Relaxed point defects in Y5WTaO12 (C2)

Each is one defect in a periodic cell, named by the atoms that it adds and removes. Nearby atoms may have rearranged, and its site needn't be the most stable one. Unless it was free, the lattice is the bulk crystal's, which may come from another functional.

One W vacancy (O72Ta6W5Y30), relaxed in r2SCAN:
113
Lattice="-3.7959 8.6971 -7.1478 -3.7959 -8.6971 -7.1478 -19.8263 0 -14.2986" pbc="T T T"
Y -25.876 -2.783 -26.067
Y -25.893 2.884 -25.978
O -24.229 1.446 -25.551
O -24.169 -1.429 -25.471
O -23.232 -2.915 -22.724
O -23.221 -0.108 -22.722
Y -20.884 -0.025 -22.695
O -23.206 2.821 -22.745
Ta -23.555 -8.544 -21.429
O -22.114 -7.398 -20.886
O -21.789 -4.511 -20.851
O -21.861 -1.437 -20.878
O -21.78 1.289 -20.859
O -21.864 4.34 -20.87
O -21.797 7.217 -20.798
Y -20.21 -2.952 -20.151
Y -20.212 2.91 -20.186
O -17.942 -2.922 -20.13
O -17.938 2.917 -20.136
O -17.977 0.007 -20.002
Y -22.039 0.007 -18.853
Y -15.975 -2.895 -18.845
O -20.401 -1.463 -18.48
O -20.413 4.361 -18.451
O -20.402 -4.348 -18.396
O -20.361 1.47 -18.419
Y -18.641 0.019 -17.878
Y -18.694 5.774 -17.862
Y -18.695 -5.73 -17.831
O -16.859 -1.434 -17.373
O -16.905 1.473 -17.372
O -16.996 -7.241 -17.265
O -16.995 -4.301 -17.329
O -16.94 4.337 -17.331
O -17.021 7.255 -17.298
Y -15.314 -5.735 -16.856
Y -15.2 0.028 -16.924
O -19.218 -0.553 -15.906
O -13.233 -2.839 -15.766
O -13.254 2.907 -15.782
O -19.337 3.028 -15.802
O -19.404 -3.206 -15.718
O -13.276 0.003 -15.62
Y -17.104 2.848 -15.606
Y -17.204 -2.696 -15.517
Y -10.933 -0.043 -15.541
O -15.506 -7.178 -14.877
O -15.583 -4.357 -14.891
O -15.493 -1.339 -14.902
O -15.576 1.375 -14.873
O -15.5 4.375 -14.88
O -15.563 7.149 -14.891
W -13.725 -7.372 -14.3
Ta -13.726 -4.145 -14.299
W -13.725 -1.549 -14.297
Ta -13.71 1.61 -14.3
W -13.714 4.202 -14.3
Ta -13.718 7.411 -14.303
O -11.94 -7.177 -13.724
O -11.869 -4.363 -13.712
O -11.98 -1.338 -13.657
O -11.842 1.368 -13.736
O -11.931 4.377 -13.72
O -11.875 7.149 -13.711
Y -10.268 -2.715 -13.093
Y -16.481 -0.019 -13.045
O -14.163 0.017 -12.973
Y -10.322 2.841 -12.986
O -8.06 -3.205 -12.884
O -14.226 -2.848 -12.831
O -14.169 2.905 -12.817
O -8.09 3.018 -12.807
O -8.279 -0.528 -12.729
Y -12.132 -5.74 -11.742
Y -12.241 0.026 -11.669
O -10.447 -7.247 -11.334
O -10.453 -4.319 -11.26
O -10.504 4.335 -11.27
O -10.428 7.257 -11.301
O -10.586 -1.439 -11.216
O -10.538 1.473 -11.22
Y -8.741 -5.737 -10.768
Y -8.81 0.006 -10.732
Y -8.752 5.785 -10.737
O -7.001 -7.255 -10.188
O -7.033 -4.344 -10.214
O -7.078 1.462 -10.194
O -7.038 4.356 -10.154
O -7.042 -1.468 -10.137
Y -11.467 -2.899 -9.754
Y -5.405 0.003 -9.754
Y -5.381 5.908 -9.694
O -9.457 0.013 -8.599
Y -7.225 -2.962 -8.454
O -9.492 -2.923 -8.473
O -9.515 2.917 -8.464
Y -7.244 2.893 -8.424
O -5.654 -4.537 -7.752
O -5.802 7.052 -7.826
O -5.239 -7.481 -7.728
O -5.587 -1.433 -7.735
O -5.659 1.292 -7.748
O -5.571 4.27 -7.73
Ta -3.805 -4.662 -7.155
W -3.812 -1.645 -7.151
Ta -3.806 1.501 -7.157
W -3.816 4.467 -7.151
O -4.226 -2.916 -5.883
O -4.224 -0.108 -5.887
Y -6.56 -0.023 -5.907
O -4.203 2.818 -5.851
O -3.281 -1.426 -3.169
Y -1.539 2.87 -2.621
